Relaxed point defects in TaSb17Li6O48 (C2/m)

Each is one defect in a periodic cell, named by the atoms that it adds and removes. Nearby atoms may have rearranged, and its site needn't be the most stable one. Unless it was free, the lattice is the bulk crystal's, which may come from another functional.

One interstitial Sb atom (Li6O48Sb18Ta, charge +3), loosely relaxed in r2SCAN:
73
Lattice="9.3273 0 0.0099 -0.3254 0 9.323 4.6636 -9.2589 0.005" pbc="T T T"
O 10.06 -7.7 0.923
O 10.047 -4.655 0.93
O 5.556 -4.681 1.038
O 5.49 -1.647 1.028
O 5.547 -7.641 1.06
O 12.24 -6.177 1.129
O 0.848 -1.387 1.057
O 7.886 -3.032 1.327
O 3.219 -0.048 1.339
O 7.894 -6.176 1.405
O 3.056 -3.055 1.372
O 7.724 -0.054 1.381
Sb 4.606 -6.168 1.995
Sb 7.161 -7.838 2.342
Sb 11.369 -7.755 2.295
Sb 11.348 -4.619 2.308
Sb 7.195 -4.511 2.342
Sb 6.934 -1.637 2.362
Sb 2.294 -1.459 2.373
O 3.771 -7.54 3.198
O 6.204 -6.158 3.178
O 3.761 -4.805 3.205
O 6.128 -9.191 3.305
O 10.674 -6.193 3.267
O 6.123 -3.173 3.284
O 10.713 -3.045 3.32
O 6.026 -0.053 3.304
O 8.471 -7.763 3.737
O 8.495 -4.575 3.736
O 8.343 -1.592 3.726
O 3.689 -1.507 3.728
Li 4.558 -3.084 4.651
Sb 9.184 -3.036 4.75
Li -0.093 -0.022 4.653
Sb 4.514 -0.04 4.734
Li 9.201 -6.173 4.771
Sb 4.5 -6.175 5.055
O 5.348 -1.557 5.607
O 0.714 -1.542 5.629
O 10.008 -7.776 5.656
O 5.355 -4.556 5.745
O 10.001 -4.568 5.667
O 5.345 -7.8 5.752
O 7.627 -6.181 6.037
O 12.27 -9.246 6.072
O 2.964 -3.127 6.074
O 7.665 -3.063 6.12
O 3.007 -0.023 6.098
O 2.934 -6.169 6.347
Sb 6.796 -7.684 7.017
Sb 6.795 -4.685 7.023
Sb 2.107 -1.607 7.002
Sb 6.708 -1.495 6.98
Sb 11.323 -7.839 7.08
Sb 11.32 -4.513 7.088
O 5.885 -6.187 7.938
O 10.465 -6.179 7.966
O 5.883 -3.088 7.985
O 10.461 -3.018 8
O 5.781 -0.072 7.972
O 1.224 -0.023 7.982
O 12.747 -7.866 8.445
O 8.149 -7.702 8.384
Li 4.171 -6.203 8.385
O 8.154 -4.653 8.385
O 3.441 -4.533 8.444
O 3.499 -1.574 8.365
O 8.131 -1.461 8.358
Sb 8.961 -6.181 9.266
Li 8.998 -3.065 9.293
Sb 4.307 -3.037 9.325
Ta 8.976 -0.112 9.289
Li 4.324 -0.042 9.289

One interstitial Sb atom (Li6O48Sb18Ta, charge +1), loosely relaxed in r2SCAN:
73
Lattice="9.3273 0 0.0099 -0.3254 0 9.323 4.6636 -9.2589 0.005" pbc="T T T"
Li 4.671 -6.15 0.029
Sb 9.327 -6.162 0.03
O 5.494 -1.664 0.644
O 5.939 -7.855 0.775
O 10.388 -4.685 0.786
O 5.534 -4.586 0.837
O 10.179 -7.684 0.916
O 9.741 -1.42 1.09
O 12.725 -8.748 1.341
O 8.042 -3.527 1.36
O 3.247 -6.183 1.477
O 7.892 -6.151 1.533
O 3.368 -3.048 1.488
O 3.355 -0.144 1.581
Sb 7.697 -1.64 1.75
Sb 11.622 -4.72 2.324
Sb 6.758 -4.556 2.347
Sb 4.577 -1.539 2.331
Sb 7.087 -7.777 2.364
Sb 11.511 -7.621 2.361
Sb 1.45 -1.451 2.834
O 5.935 -6.192 3.149
O 5.832 -2.907 3.075
O 10.561 -6.153 3.192
O 5.788 -0.037 3.171
O 5.776 -8.821 3.301
O 10.451 -3.531 3.331
O 8.696 -1.679 3.569
O 3.652 -4.661 3.742
O 8.294 -7.759 3.857
O 12.749 -7.659 3.891
O 7.913 -4.538 3.926
O 3.65 -1.424 4.01
Sb 4.482 -6.184 4.641
Li 9.11 -6.161 4.623
Sb 9.08 -3.231 4.747
Li 13.724 -9.172 4.773
Sb 9.233 -9.149 4.875
Li 4.497 -3.144 4.917
O 0.805 -1.651 5.44
O 10.129 -7.635 5.578
O 5.416 -4.7 5.552
O 5.291 -7.644 5.665
O 9.873 -4.69 5.71
O 5.386 -1.468 5.707
O 7.665 -9.215 6.137
O 7.669 -6.233 6.066
O 2.975 -6.114 6.082
O 2.977 -3.186 6.073
O 7.699 -0.031 6.116
O 7.666 -3.032 6.171
Sb 2.085 -1.636 6.91
Sb 11.472 -7.733 6.964
Sb 6.709 -7.633 7.025
Sb 6.779 -4.727 6.959
Sb 11.303 -4.6 7.008
Sb 6.735 -1.441 7.09
O 5.819 -3.147 7.837
O 1.168 -0.048 7.8
O 10.471 -9.143 7.889
O 10.491 -6.221 7.894
O 5.81 -6.132 7.926
O 10.425 -3.045 7.865
O 12.89 -7.689 8.272
O 8.184 -4.707 8.326
O 3.438 -1.635 8.282
O 8.063 -7.648 8.445
O 3.338 -4.7 8.386
O 7.975 -1.426 8.572
Li 8.97 -9.205 9.086
Sb 4.263 -3.215 9.117
Li 9.076 -3.176 9.209
Ta 4.414 -9.04 9.265

One interstitial Sb atom (Li6O48Sb18Ta, charge +4, atomic moments summing to 0.9 μB), loosely relaxed in r2SCAN:
73
Lattice="9.3273 0 0.0099 -0.3254 0 9.323 4.6636 -9.2589 0.005" pbc="T T T"
O 10.052 -7.68 0.966
O 10.036 -4.683 0.975
O 5.492 -1.649 1.025
O 0.859 -1.391 1.044
O 5.536 -7.648 1.078
O 5.544 -4.669 1.053
O 12.243 -6.178 1.193
O 7.87 -3.025 1.3
O 3.201 -0.052 1.316
O 12.416 -9.249 1.443
O 7.854 -6.176 1.401
O 3.093 -3.116 1.435
Sb 4.652 -6.162 1.961
Sb 7.224 -4.501 2.345
Sb 7.18 -7.845 2.35
Sb 11.36 -7.746 2.351
Sb 11.336 -4.62 2.37
Sb 6.943 -1.631 2.361
Sb 2.306 -1.471 2.369
O 6.164 -6.161 3.249
O 6.148 -9.2 3.315
O 6.147 -3.175 3.295
O 6.055 -0.058 3.34
O 3.831 -7.459 3.365
O 10.723 -6.192 3.354
O 3.821 -4.89 3.37
O 10.734 -3.033 3.362
O 8.518 -7.76 3.703
O 8.554 -4.576 3.7
O 8.371 -1.594 3.705
O 3.723 -1.504 3.701
Li 4.556 -3.066 4.644
Li -0.097 -0.039 4.645
Sb 4.502 -0.042 4.741
Li 9.193 -6.173 4.784
Sb 9.177 -3.03 4.763
Sb 4.469 -6.177 4.946
O 5.309 -1.557 5.637
O 9.977 -7.773 5.673
O 5.291 -7.745 5.679
O 5.302 -4.614 5.673
O 9.969 -4.568 5.691
O 0.675 -1.539 5.67
O 7.586 -6.179 5.975
O 7.593 -0.006 6.044
O 2.953 -3.111 6.059
O 7.617 -3.079 6.091
O 2.957 -0.006 6.076
O 2.938 -6.172 6.191
Sb 6.777 -7.663 6.987
Sb 6.778 -4.7 6.989
Sb 2.093 -1.605 7.01
Sb 6.694 -1.5 6.983
Sb 11.329 -7.847 7.054
Sb 11.326 -4.503 7.069
O 5.88 -6.183 7.926
O 5.87 -9.244 7.956
O 10.527 -6.18 7.957
O 5.867 -3.118 7.955
O 10.478 -3.023 8.013
O 5.793 -0.067 7.976
O 8.163 -7.689 8.339
O 8.167 -4.673 8.342
O 12.757 -7.858 8.408
Li 4.167 -6.204 8.357
O 3.44 -4.547 8.426
O 3.489 -1.569 8.369
O 8.122 -1.459 8.365
Sb 8.971 -6.186 9.249
Li 8.999 -3.083 9.286
Sb 4.301 -3.041 9.312
Ta 8.974 -0.104 9.289
Li 4.33 -0.03 9.286

One interstitial Sb atom (Li6O48Sb18Ta, charge +2, atomic moments summing to 0.9 μB), loosely relaxed in r2SCAN:
73
Lattice="9.3273 0 0.0099 -0.3254 0 9.323 4.6636 -9.2589 0.005" pbc="T T T"
Sb 9.323 -6.167 0.026
Li 4.667 -6.146 0.022
O 5.52 -1.66 0.657
O 5.894 -7.866 0.815
O 10.379 -4.686 0.792
O 5.517 -4.578 0.848
O 10.139 -7.7 0.945
O 9.782 -1.426 1.126
O 8.025 -3.516 1.326
O 12.692 -8.796 1.357
O 3.245 -6.206 1.457
O 7.878 -6.148 1.515
O 3.36 -3.025 1.499
O 3.231 -0.242 1.648
Sb 7.718 -1.627 1.723
Sb 2.323 -4.722 2.287
Sb 6.763 -4.552 2.34
Sb 4.602 -1.566 2.346
Sb 7.076 -7.756 2.37
Sb 11.505 -7.616 2.364
Sb 1.47 -1.425 2.842
O 5.839 -2.92 3.099
O 5.947 -6.196 3.161
O 10.574 -6.121 3.193
O 5.756 -0.062 3.175
O 10.55 -3.419 3.312
O 5.817 -8.853 3.357
O 8.722 -1.662 3.541
O 3.663 -4.665 3.731
O 8.304 -7.754 3.84
O 12.757 -7.667 3.882
O 7.97 -4.526 3.885
O 3.559 -1.446 3.981
Sb 4.478 -6.183 4.648
Li 9.128 -6.156 4.623
Sb 9.088 -3.207 4.746
Li 13.716 -9.165 4.788
Sb 9.205 -9.157 4.872
Li 4.497 -3.161 4.93
O 0.847 -1.637 5.402
O 5.428 -4.699 5.544
O 10.142 -7.654 5.552
O 5.291 -7.645 5.663
O 9.909 -4.674 5.665
O 5.374 -1.47 5.682
O 7.66 -9.211 6.141
O 7.682 -6.23 6.064
O 2.981 -6.118 6.092
O 2.995 -3.187 6.097
O 7.72 -0.042 6.146
O 7.673 -3.02 6.168
Sb 2.092 -1.636 6.914
Sb 11.462 -7.735 6.956
Sb 6.711 -7.623 7.019
Sb 6.784 -4.729 6.956
Sb 11.302 -4.6 7.01
Sb 6.725 -1.446 7.089
O 5.819 -3.14 7.828
O 10.403 -3.038 7.842
O 1.157 -0.044 7.802
O 10.46 -9.15 7.877
O 10.48 -6.226 7.885
O 5.807 -6.13 7.923
O 12.866 -7.688 8.298
O 8.188 -4.709 8.32
O 3.431 -1.62 8.302
O 3.316 -4.689 8.409
O 8.048 -7.659 8.457
O 7.954 -1.421 8.616
Li 8.981 -9.206 9.063
Sb 4.266 -3.206 9.11
Ta 4.415 -9.04 9.238
Li 9.087 -3.194 9.203

O in place of one Li atom (Li5O49Sb17Ta, charge +1), loosely relaxed in r2SCAN:
72
Lattice="9.3273 0 0.0099 -0.3254 0 9.323 4.6636 -9.2589 0.005" pbc="T T T"
Ta 13.95 -9.256 0.03
Li 9.316 -9.236 0.021
Sb 9.347 -6.164 0.01
Li 9.334 -3.06 0.011
O 5.516 -5.897 0.084
O 5.762 -4.618 0.643
O 10.225 -7.665 0.9
O 10.209 -4.673 0.921
O 5.549 -1.658 0.857
O 0.913 -1.489 0.928
O 5.583 -7.993 1.033
O 3.217 -6.19 1.447
O 7.874 -3.127 1.442
O 7.868 -6.201 1.501
O 3.205 -3.12 1.459
O 3.259 -0.02 1.49
O 7.786 -0.039 1.467
Sb 11.584 -7.654 2.339
Sb 11.584 -4.739 2.334
Sb 6.879 -1.657 2.317
Sb 2.258 -1.491 2.34
Sb 6.94 -7.833 2.398
Sb 7.031 -4.616 2.394
O 5.899 -3.198 3.114
O 5.998 -6.173 3.2
O 10.616 -6.195 3.248
O 10.673 -3.114 3.218
O 5.979 -0.028 3.194
O 1.349 -0.04 3.323
O 8.223 -1.641 3.747
O 8.273 -7.752 3.812
O 12.952 -7.672 3.775
O 3.593 -4.678 3.774
O 8.288 -4.601 3.838
O 3.628 -1.518 3.757
Sb 4.476 -6.158 4.672
Li 9.217 -6.189 4.678
Li 4.468 -3.09 4.669
Sb 9.19 -3.073 4.659
Sb 4.509 -0.014 4.658
Li 9.128 0 4.659
O 0.694 -1.565 5.548
O 10.032 -7.763 5.58
O 5.396 -4.683 5.594
O 10.023 -4.573 5.595
O 5.396 -1.509 5.551
O 5.347 -7.611 5.671
O 7.654 -9.256 6.113
O 12.331 -9.239 6.06
O 2.978 -6.146 6.122
O 3.004 -3.065 6.08
O 7.676 -3.049 6.109
O 7.631 -6.169 6.172
Sb 11.397 -7.772 6.99
Sb 6.758 -7.693 7.007
Sb 6.786 -4.601 6.969
Sb 2.052 -4.534 6.988
Sb 2.036 -1.607 6.965
Sb 6.731 -1.424 6.989
O 5.788 -3.051 7.822
O 5.81 -9.249 7.856
O 10.403 -9.235 7.874
O 10.459 -6.159 7.86
O 10.41 -3.058 7.885
O 5.663 -6.024 7.964
O 12.734 -7.867 8.398
O 8.058 -4.684 8.448
O 3.367 -4.515 8.413
O 3.381 -1.512 8.391
O 8.062 -1.476 8.408
O 8.012 -7.632 8.483
Sb 4.229 -3.022 9.223

O in place of one Li atom (Li5O49Sb17Ta, charge +3), loosely relaxed in r2SCAN:
72
Lattice="9.3273 0 0.0099 -0.3254 0 9.323 4.6636 -9.2589 0.005" pbc="T T T"
Sb 9.328 -6.17 0.013
Li 9.334 -3.069 0.01
O 10.202 -7.677 0.898
O 10.235 -4.7 0.928
O 5.568 -4.567 0.909
O 5.525 -1.584 0.891
O 5.547 -7.83 0.979
O 0.885 -1.433 0.975
O 7.891 -3.037 1.448
O 7.81 -0.003 1.448
O 3.239 -6.236 1.468
O 7.825 -6.169 1.469
O 3.159 -3.103 1.47
O 3.154 -0.002 1.523
Sb 11.532 -7.688 2.303
Sb 11.593 -4.729 2.339
Sb 6.932 -4.544 2.319
Sb 6.864 -1.583 2.285
Sb 6.903 -7.75 2.377
Sb 2.243 -1.516 2.372
O 5.998 -6.148 3.241
O 5.993 -0.003 3.219
O 10.692 -6.217 3.29
O 6.006 -3.061 3.257
O 10.661 -3.115 3.252
O 1.27 -0.004 3.364
O 3.635 -4.671 3.732
O 8.29 -4.591 3.733
O 8.284 -1.583 3.749
O 8.257 -7.761 3.786
O 13.002 -7.711 3.76
O 3.597 -1.498 3.779
O 13.776 -9.237 4.679
Li 9.161 -6.188 4.67
Sb 4.513 -6.112 4.673
Li 4.503 -3.069 4.666
Sb 9.163 -3.14 4.672
Sb 4.497 0 4.664
O 5.417 -1.497 5.543
O 10.071 -7.763 5.555
O 5.37 -7.671 5.59
O 5.379 -4.66 5.605
O 10.03 -4.593 5.607
O 0.658 -1.56 5.587
O 12.396 -9.25 5.955
O 2.979 -3.05 6.049
O 7.655 -6.204 6.075
O 3.004 -6.142 6.083
O 7.666 -3.117 6.096
O 3.006 -0.001 6.11
Sb 6.795 -7.683 7.047
Sb 11.414 -7.729 6.968
Sb 6.735 -4.72 7.018
Sb 2.072 -4.529 7
Sb 2.117 -1.58 7.022
Sb 6.756 -1.528 6.96
O 5.855 -0.002 7.792
O 5.776 -6.225 7.889
O 10.501 -6.154 7.869
O 5.836 -3.098 7.869
O 10.433 -3.034 7.884
O 1.188 0 7.879
O 8.117 -1.429 8.345
O 12.776 -7.828 8.353
O 8.141 -7.677 8.436
O 8.096 -4.693 8.429
O 3.43 -4.57 8.414
O 3.46 -1.588 8.425
Li 4.334 -6.192 9.327
Sb 4.327 -3.091 9.325
Ta -0.323 -0.001 9.32
Li 4.334 -0.004 9.322

O in place of one Li atom (Li5O49Sb17Ta, charge -1), loosely relaxed in r2SCAN:
72
Lattice="9.3273 0 0.0099 -0.3254 0 9.323 4.6636 -9.2589 0.005" pbc="T T T"
Ta 4.665 -9.19 0.012
Sb 9.291 -6.198 0.026
Sb 4.646 -3.131 0.013
Li 9.293 -3.06 0.027
Li 4.678 -0.023 0.037
O 10.175 -4.689 0.92
O 5.554 -4.57 0.939
O 5.541 -1.612 0.915
O 10.202 -7.664 0.958
O 0.886 -1.456 0.952
O 5.497 -7.933 1.131
O 3.186 -6.189 1.438
O 7.873 -3.081 1.445
O 12.457 -9.255 1.478
O 7.876 -9.238 1.487
O 7.826 -6.196 1.505
O 3.164 -3.08 1.501
Sb 11.577 -4.718 2.316
Sb 6.893 -4.552 2.337
Sb 6.91 -1.604 2.326
Sb 2.244 -1.469 2.347
Sb 6.915 -7.795 2.424
Sb 11.586 -7.634 2.362
O 10.66 -9.251 3.241
O 5.971 -3.06 3.248
O 10.658 -3.103 3.227
O 6.008 -6.17 3.255
O 10.614 -6.167 3.267
O 1.368 -0.027 3.367
O 8.28 -1.586 3.748
O 3.633 -1.503 3.75
O 8.276 -7.755 3.824
O 12.949 -7.652 3.797
O 3.586 -4.679 3.755
O 8.248 -4.569 3.775
Li 4.485 -3.079 4.633
Li 4.499 -9.248 4.694
Li 9.165 -6.16 4.677
Sb 4.494 -6.141 4.688
Sb 9.171 -3.076 4.653
Sb 4.517 -0.019 4.664
O 5.457 -4.607 5.433
O 10.016 -7.757 5.593
O 10.016 -4.575 5.595
O 0.735 -1.6 5.567
O 5.395 -1.496 5.581
O 5.373 -7.615 5.664
O 12.321 -9.237 6.066
O 2.959 -6.144 6.116
O 3.024 -3.112 6.123
O 7.678 -3.043 6.125
O 3.011 -0.047 6.107
O 7.637 -6.171 6.157
Sb 6.737 -4.612 6.943
Sb 11.379 -7.77 6.998
Sb 6.813 -7.736 7.012
Sb 11.357 -4.556 7.044
Sb 2.063 -1.647 7.024
Sb 6.738 -1.426 7.024
O 5.271 -5.647 7.703
O 10.413 -9.239 7.889
O 10.447 -6.171 7.872
O 10.344 -3.076 7.87
O 5.802 -3.016 7.851
O 1.186 -0.068 7.884
O 12.712 -7.858 8.394
O 8.239 -7.733 8.376
O 5.937 -6.708 8.424
O 8.006 -4.729 8.449
O 8.074 -1.439 8.438
O 3.411 -1.616 8.45
O 3.213 -4.501 8.555

O in place of one Li atom (Li5O49Sb17Ta, charge +2, atomic moments summing to 0.9 μB), loosely relaxed in r2SCAN:
72
Lattice="9.3273 0 0.0099 -0.3254 0 9.323 4.6636 -9.2589 0.005" pbc="T T T"
Sb 9.292 -6.161 0.027
Sb 4.626 -3.103 0.023
Li 9.374 -3.078 0.027
O 10.194 -7.695 0.833
O 5.58 -7.823 0.92
O 10.264 -4.734 0.941
O 5.551 -4.588 0.917
O 5.55 -1.591 0.868
O 0.896 -1.439 0.92
O 7.864 -3.096 1.4
O 3.272 -6.29 1.536
O 7.825 -6.189 1.479
O 3.17 -3.116 1.49
O 3.223 -0.024 1.45
O 7.815 -0.011 1.457
Sb 11.47 -7.719 2.255
Sb 6.919 -4.564 2.335
Sb 6.886 -1.646 2.29
Sb 6.928 -7.817 2.362
Sb 11.607 -4.753 2.363
Sb 2.246 -1.478 2.366
O 5.985 -6.188 3.231
O 5.941 -3.102 3.214
O 10.691 -3.127 3.229
O 5.982 -0.027 3.2
O 10.664 -6.247 3.26
O 1.309 -0.002 3.258
O 8.289 -4.581 3.748
O 8.255 -1.681 3.695
O 8.299 -7.751 3.762
O 3.632 -4.741 3.787
O 3.622 -1.502 3.775
O 12.815 -7.77 4.006
Sb 9.14 -9.252 4.666
O 13.179 -8.969 4.708
Li 9.16 -6.167 4.668
Li 4.51 -3.062 4.653
Sb 9.198 -3.104 4.672
Sb 4.61 -6.085 4.77
O 5.48 -1.472 5.508
O 10.081 -7.759 5.555
O 5.45 -7.593 5.601
O 5.438 -4.594 5.63
O 10.07 -4.596 5.589
O 0.707 -1.615 5.582
O 12.43 -9.11 5.861
O 7.697 -9.254 6.125
O 7.74 -6.161 6.117
O 3.021 -6.128 6.135
O 3.054 -3.069 6.085
O 7.678 -3.108 6.126
Sb 11.347 -7.659 7.021
Sb 6.797 -7.643 7.013
Sb 6.792 -4.715 7.041
Sb 2.092 -4.508 7.003
Sb 2.08 -1.605 6.973
Sb 6.702 -1.584 7.001
O 5.863 -0.004 7.756
O 5.859 -9.243 7.854
O 5.833 -6.183 7.925
O 10.467 -6.118 7.891
O 5.828 -3.116 7.9
O 10.469 -3.062 7.927
O 12.751 -7.826 8.335
O 8.125 -1.403 8.277
O 8.145 -7.668 8.415
O 3.428 -4.598 8.439
O 3.452 -1.609 8.395
O 8.124 -4.652 8.464
Ta 4.381 -9.252 9.306
Li 4.368 -6.188 9.321
Li 4.265 -0.03 9.321

O in place of one Ta atom (Li6O49Sb17, charge +1), loosely relaxed in r2SCAN:
72
Lattice="9.3273 0 0.0099 -0.3254 0 9.323 4.6636 -9.2589 0.005" pbc="T T T"
Li 4.643 -5.955 0.024
Li 9.324 -3.05 0.02
Li 4.669 0.001 0.006
O 5.407 -7.604 0.764
O 10.214 -4.72 0.93
O 5.561 -4.563 0.911
O 0.924 -1.614 0.931
O 5.544 -1.6 0.927
O 10.164 -7.673 0.968
O 7.816 -9.229 1.389
O 3.194 -6.23 1.443
O 7.769 -6.212 1.428
O 7.876 -3.096 1.406
O 3.198 -3.133 1.472
O 12.406 -9.244 1.552
Sb 11.58 -4.733 2.346
Sb 6.91 -4.543 2.33
Sb 6.95 -1.595 2.315
Sb 2.221 -1.499 2.302
Sb 7.006 -7.805 2.42
Sb 11.543 -7.698 2.376
O 5.978 -6.212 3.149
O 5.913 -9.223 3.173
O 5.981 -3.076 3.237
O 10.627 -6.193 3.267
O 10.683 -3.147 3.259
O 5.941 -0.042 3.282
O 8.282 -4.617 3.731
O 3.569 -1.513 3.724
O 8.308 -7.784 3.8
O 12.896 -7.677 3.812
O 3.618 -4.717 3.759
O 8.284 -1.635 3.766
Sb 4.505 -6.207 4.661
Li 9.164 -6.184 4.673
Li 4.5 -3.119 4.672
Sb 9.168 -3.124 4.667
Sb 4.499 -0.069 4.667
Li 9.159 -0.022 4.672
O 5.434 -7.678 5.527
O 10.003 -7.785 5.561
O 5.384 -4.72 5.578
O 10.048 -4.617 5.611
O 0.723 -1.634 5.563
O 5.421 -1.51 5.627
O 12.396 -9.226 6.147
O 7.701 -6.182 6.079
O 3.018 -3.079 6.103
O 7.654 -3.147 6.081
O 3.057 -0.042 6.057
O 3.035 -6.211 6.176
Sb 11.335 -7.793 6.911
Sb 6.795 -7.696 6.957
Sb 6.748 -4.725 7.003
Sb 2.091 -4.555 7
Sb 2.051 -1.592 7.019
Sb 6.795 -1.512 7.028
O 5.918 -9.237 7.782
O 5.814 -6.234 7.895
O 10.567 -6.215 7.918
O 5.803 -3.135 7.862
O 10.451 -3.098 7.934
O 10.553 -9.229 7.965
O 8.17 -7.673 8.372
O 8.118 -4.718 8.417
O 3.433 -4.561 8.425
O 3.458 -1.598 8.404
O 8.117 -1.621 8.38
O 3.598 -7.62 8.597
O 4.388 -8.399 9.298
Sb 9.007 -6.2 9.332
Sb 4.339 -3.064 9.326

O in place of one Ta atom (Li6O49Sb17, charge -1, atomic moments summing to 1.7 μB), loosely relaxed in r2SCAN:
72
Lattice="9.3273 0 0.0099 -0.3254 0 9.323 4.6636 -9.2589 0.005" pbc="T T T"
Sb 9.332 -6.192 0.011
Li 4.661 -5.968 0.007
Sb 4.665 -3.076 0.006
Li 9.323 -3.02 0.01
Li 4.668 0 0.005
O 5.43 -7.572 0.766
O 10.205 -4.714 0.939
O 5.565 -4.568 0.912
O 0.924 -1.619 0.938
O 5.543 -1.607 0.926
O 10.177 -7.666 0.955
O 7.821 -9.235 1.392
O 7.775 -6.205 1.431
O 7.865 -3.1 1.424
O 3.189 -6.203 1.453
O 3.208 -3.145 1.483
O 12.394 -9.256 1.572
Sb 6.912 -4.549 2.334
Sb 6.942 -1.598 2.324
Sb 2.219 -1.499 2.299
Sb 6.954 -7.811 2.376
Sb 11.556 -7.691 2.366
Sb 11.573 -4.735 2.356
O 5.925 -9.236 3.195
O 5.974 -6.205 3.159
O 5.977 -3.083 3.241
O 10.623 -6.202 3.27
O 10.683 -3.153 3.271
O 5.936 -0.03 3.284
O 8.281 -4.627 3.738
O 3.579 -1.506 3.719
O 8.286 -7.782 3.768
O 12.906 -7.675 3.807
O 3.609 -4.716 3.775
O 8.282 -1.641 3.773
Sb 4.502 -6.205 4.666
Li 9.167 -6.205 4.675
Li 4.502 -3.108 4.667
Sb 9.167 -3.132 4.671
Sb 4.502 -0.044 4.665
Li 9.164 -0.024 4.675
O 5.428 -7.674 5.536
O 10.043 -7.784 5.584
O 5.396 -4.717 5.562
O 10.053 -4.626 5.603
O 0.722 -1.641 5.562
O 5.425 -1.508 5.61
O 3.071 -0.035 6.049
O 12.4 -9.236 6.142
O 7.708 -6.198 6.077
O 7.65 -3.154 6.071
O 3.03 -3.08 6.095
O 3.032 -6.205 6.171
Sb 11.383 -7.811 6.971
Sb 6.781 -7.698 6.974
Sb 6.758 -4.731 6.992
Sb 2.096 -4.551 6.996
Sb 2.06 -1.598 7.014
Sb 6.784 -1.505 7.028
O 5.938 -9.255 7.773
O 5.821 -6.209 7.882
O 10.558 -6.205 7.913
O 5.796 -3.144 7.852
O 10.467 -3.105 7.919
O 10.517 -9.243 7.951
O 8.163 -7.665 8.384
O 8.129 -4.713 8.408
O 3.441 -4.568 8.42
O 3.461 -1.607 8.41
O 8.098 -1.621 8.373
O 3.55 -7.567 8.575
O 4.344 -8.411 9.32

O in place of one Ta atom (Li6O49Sb17, charge -3), loosely relaxed in r2SCAN:
72
Lattice="9.3273 0 0.0099 -0.3254 0 9.323 4.6636 -9.2589 0.005" pbc="T T T"
O 4.668 -8.458 0.032
Li 9.331 -2.936 0.01
Li 4.665 -0.003 0.007
O 5.706 -7.573 0.59
O 10.198 -7.645 0.932
O 10.224 -4.706 0.932
O 5.585 -4.588 0.896
O 0.991 -1.636 0.936
O 5.543 -1.63 0.918
O 7.893 -9.228 1.44
O 7.806 -6.179 1.445
O 7.872 -3.117 1.447
O 3.231 -6.188 1.506
O 3.261 -3.184 1.515
O 7.714 -0.017 1.583
Sb 6.889 -7.809 2.3
Sb 11.571 -7.695 2.35
Sb 6.909 -4.557 2.341
Sb 6.942 -1.613 2.318
Sb 2.219 -1.489 2.278
Sb 11.575 -4.73 2.369
O 5.918 -9.223 3.197
O 5.966 -6.178 3.174
O 5.964 -3.088 3.236
O 10.619 -6.214 3.253
O 10.686 -3.177 3.294
O 5.925 -0.023 3.275
O 8.277 -4.636 3.743
O 3.564 -1.491 3.739
O 8.24 -7.772 3.751
O 12.912 -7.671 3.804
O 3.588 -4.71 3.806
O 8.268 -1.65 3.785
Sb 4.501 -6.197 4.668
Li 9.167 -6.228 4.677
Li 4.499 -3.081 4.671
Sb 9.165 -3.142 4.668
Sb 4.5 -0.007 4.674
Li 9.164 -0.026 4.674
O 5.42 -7.67 5.537
O 5.411 -4.709 5.531
O 0.732 -1.652 5.548
O 10.084 -7.774 5.611
O 10.054 -4.634 5.595
O 5.436 -1.493 5.602
O 7.643 -3.18 6.039
O 12.405 -9.218 6.137
O 7.712 -6.213 6.088
O 3.035 -3.08 6.104
O 3.072 -0.023 6.068
O 3.031 -6.178 6.152
Sb 6.756 -7.69 6.998
Sb 6.76 -4.728 6.971
Sb 2.096 -4.56 6.988
Sb 2.047 -1.607 7.026
Sb 11.447 -7.809 7.056
Sb 6.794 -1.489 7.054
O 1.267 -0.009 7.749
O 5.778 -6.179 7.829
O 5.75 -3.18 7.821
O 10.454 -9.235 7.92
O 10.523 -6.177 7.896
O 10.459 -3.126 7.896
O 8.136 -7.647 8.408
O 8.111 -4.704 8.409
O 3.419 -4.588 8.435
O 3.454 -1.626 8.42
O 8.049 -1.644 8.369
O 12.675 -7.523 8.693
Sb 9.004 -6.169 9.331
Li 4.351 -6.034 9.324
Sb 4.339 -3.104 9.326

O in place of one Ta atom (Li6O49Sb17, charge -2, atomic moments summing to 0.9 μB), loosely relaxed in r2SCAN:
72
Lattice="9.3273 0 0.0099 -0.3254 0 9.323 4.6636 -9.2589 0.005" pbc="T T T"
Sb 9.33 -6.182 0.01
Li 4.66 -5.986 0.007
Sb 4.664 -3.091 0.005
Li 4.666 0 0.005
O 5.432 -7.589 0.77
O 10.209 -4.713 0.939
O 5.57 -4.583 0.911
O 5.551 -1.617 0.917
O 10.177 -7.656 0.954
O 0.939 -1.615 0.961
O 7.853 -9.208 1.411
O 7.779 -6.199 1.432
O 7.866 -3.12 1.424
O 3.187 -6.206 1.459
O 3.243 -3.172 1.497
O 12.393 -9.243 1.567
Sb 6.909 -4.554 2.337
Sb 6.967 -1.6 2.299
Sb 2.199 -1.487 2.276
Sb 6.969 -7.803 2.386
Sb 11.547 -7.693 2.37
Sb 11.577 -4.724 2.356
O 5.95 -9.205 3.229
O 5.975 -6.203 3.165
O 5.984 -3.075 3.234
O 10.626 -6.198 3.27
O 10.695 -3.178 3.303
O 5.938 -0.036 3.28
O 8.281 -4.638 3.733
O 3.571 -1.503 3.71
O 8.301 -7.772 3.778
O 12.907 -7.675 3.802
O 3.613 -4.725 3.777
O 8.292 -1.648 3.763
Sb 4.502 -6.211 4.667
Li 9.168 -6.207 4.673
Li 4.504 -3.102 4.666
Sb 9.166 -3.145 4.672
Sb 4.504 -0.052 4.668
Li 9.166 -0.028 4.672
O 5.427 -7.675 5.538
O 10.031 -7.772 5.572
O 5.391 -4.726 5.56
O 10.054 -4.638 5.607
O 0.713 -1.648 5.57
O 5.436 -1.505 5.621
O 7.637 -3.18 6.04
O 12.383 -9.204 6.11
O 7.706 -6.196 6.073
O 3.026 -3.072 6.099
O 3.066 -0.039 6.054
O 3.028 -6.203 6.167
Sb 11.366 -7.809 6.962
Sb 6.787 -7.693 6.97
Sb 6.754 -4.726 6.991
Sb 2.1 -4.553 6.992
Sb 2.037 -1.604 7.037
Sb 6.808 -1.485 7.055
O 5.938 -9.244 7.775
O 5.766 -3.17 7.838
O 10.477 -9.214 7.933
O 5.819 -6.211 7.878
O 10.554 -6.199 7.91
O 10.467 -3.126 7.918
O 8.159 -7.656 8.386
O 8.123 -4.713 8.406
O 3.436 -4.583 8.42
O 3.453 -1.616 8.419
O 8.077 -1.615 8.362
O 3.546 -7.584 8.575
O 4.345 -8.433 9.321
Li 9.003 -2.933 9.332
